Relaxed crystal structures

K2As3 (Fddd), relaxed in r2SCAN:
{"group": "Fddd", "origin": 2, "cell": {"a": 15.107, "b": 8.61, "c": 19.646}, "sites": [["K", "16g", 0.125, 0.125, 0.253], ["K", "16g", 0.125, 0.125, 0.4995], ["As", "16e", 0.2833, 0.125, 0.125], ["As", "32h", 0.2043, 0.366, 0.1261]]}

Cs2As3 (Fddd), relaxed in r2SCAN:
{"group": "Fddd", "origin": 2, "cell": {"a": 16.67, "b": 9.193, "c": 21.17}, "sites": [["Cs", "16g", 0.125, 0.125, 0.2603], ["Cs", "16g", 0.125, 0.125, 0.4978], ["As", "16e", 0.2675, 0.125, 0.125], ["As", "32h", 0.1966, 0.3506, 0.1265]]}

KNaAs3 (Fddd), relaxed in r2SCAN:
{"group": "Fddd", "origin": 2, "cell": {"a": 14.581, "b": 7.978, "c": 19.165}, "sites": [["K", "16g", 0.125, 0.125, 0.251], ["Na", "16g", 0.125, 0.125, 0.4982], ["As", "16e", 0.2878, 0.125, 0.125], ["As", "32h", 0.2075, 0.3884, 0.1272]]}

CsNaSiAs2 (Fddd), relaxed in r2SCAN:
{"group": "Fddd", "origin": 2, "cell": {"a": 9.024, "b": 9.008, "c": 29.563}, "sites": [["Cs", "16e", 0.3837, 0.125, 0.125], ["Na", "16g", 0.125, 0.125, 0.4996], ["Si", "16g", 0.125, 0.125, 0.0001], ["As", "32h", 0.1589, 0.3415, 0.0459]]}

KLiSiAs2 (Fddd), relaxed in r2SCAN:
{"group": "Fddd", "origin": 2, "cell": {"a": 8.333, "b": 8.313, "c": 27.952}, "sites": [["K", "16e", 0.3748, 0.125, 0.125], ["Li", "16g", 0.125, 0.125, 0.4995], ["Si", "16g", 0.125, 0.125, 0.0004], ["As", "32h", 0.1459, 0.3563, 0.0497]]}

LiBaAlAs2 (Fddd), relaxed in r2SCAN:
{"group": "Fddd", "origin": 2, "cell": {"a": 8.385, "b": 8.392, "c": 26.825}, "sites": [["Ba", "16e", 0.3729, 0.125, 0.125], ["Li", "16g", 0.125, 0.125, 0.4999], ["Al", "16g", 0.125, 0.125, 0.0001], ["As", "32h", 0.1344, 0.3662, 0.0541]]}

LiBaCuTe2 (Fddd), relaxed in r2SCAN:
{"group": "Fddd", "origin": 2, "cell": {"a": 8.694, "b": 8.695, "c": 28.71}, "sites": [["Ba", "16e", 0.3717, 0.125, 0.125], ["Li", "16g", 0.125, 0.125, 0.4998], ["Cu", "16g", 0.125, 0.125, 0.0003], ["Te", "32h", 0.1301, 0.3712, 0.0564]]}

LiBaCuS2 (Fddd), relaxed in r2SCAN:
{"group": "Fddd", "origin": 2, "cell": {"a": 7.838, "b": 7.839, "c": 25.48}, "sites": [["Ba", "16e", 0.3712, 0.125, 0.125], ["Li", "16g", 0.125, 0.125, 0.5], ["Cu", "16g", 0.125, 0.125, 0.0001], ["S", "32h", 0.1272, 0.3733, 0.0546]]}

NaBaCuSe2 (Fddd), relaxed in r2SCAN:
{"group": "Fddd", "origin": 2, "cell": {"a": 8.411, "b": 8.416, "c": 27.61}, "sites": [["Ba", "16e", 0.3698, 0.125, 0.125], ["Na", "16g", 0.125, 0.125, 0.5], ["Cu", "16g", 0.125, 0.125, 0.0001], ["Se", "32h", 0.1411, 0.3599, 0.0589]]}
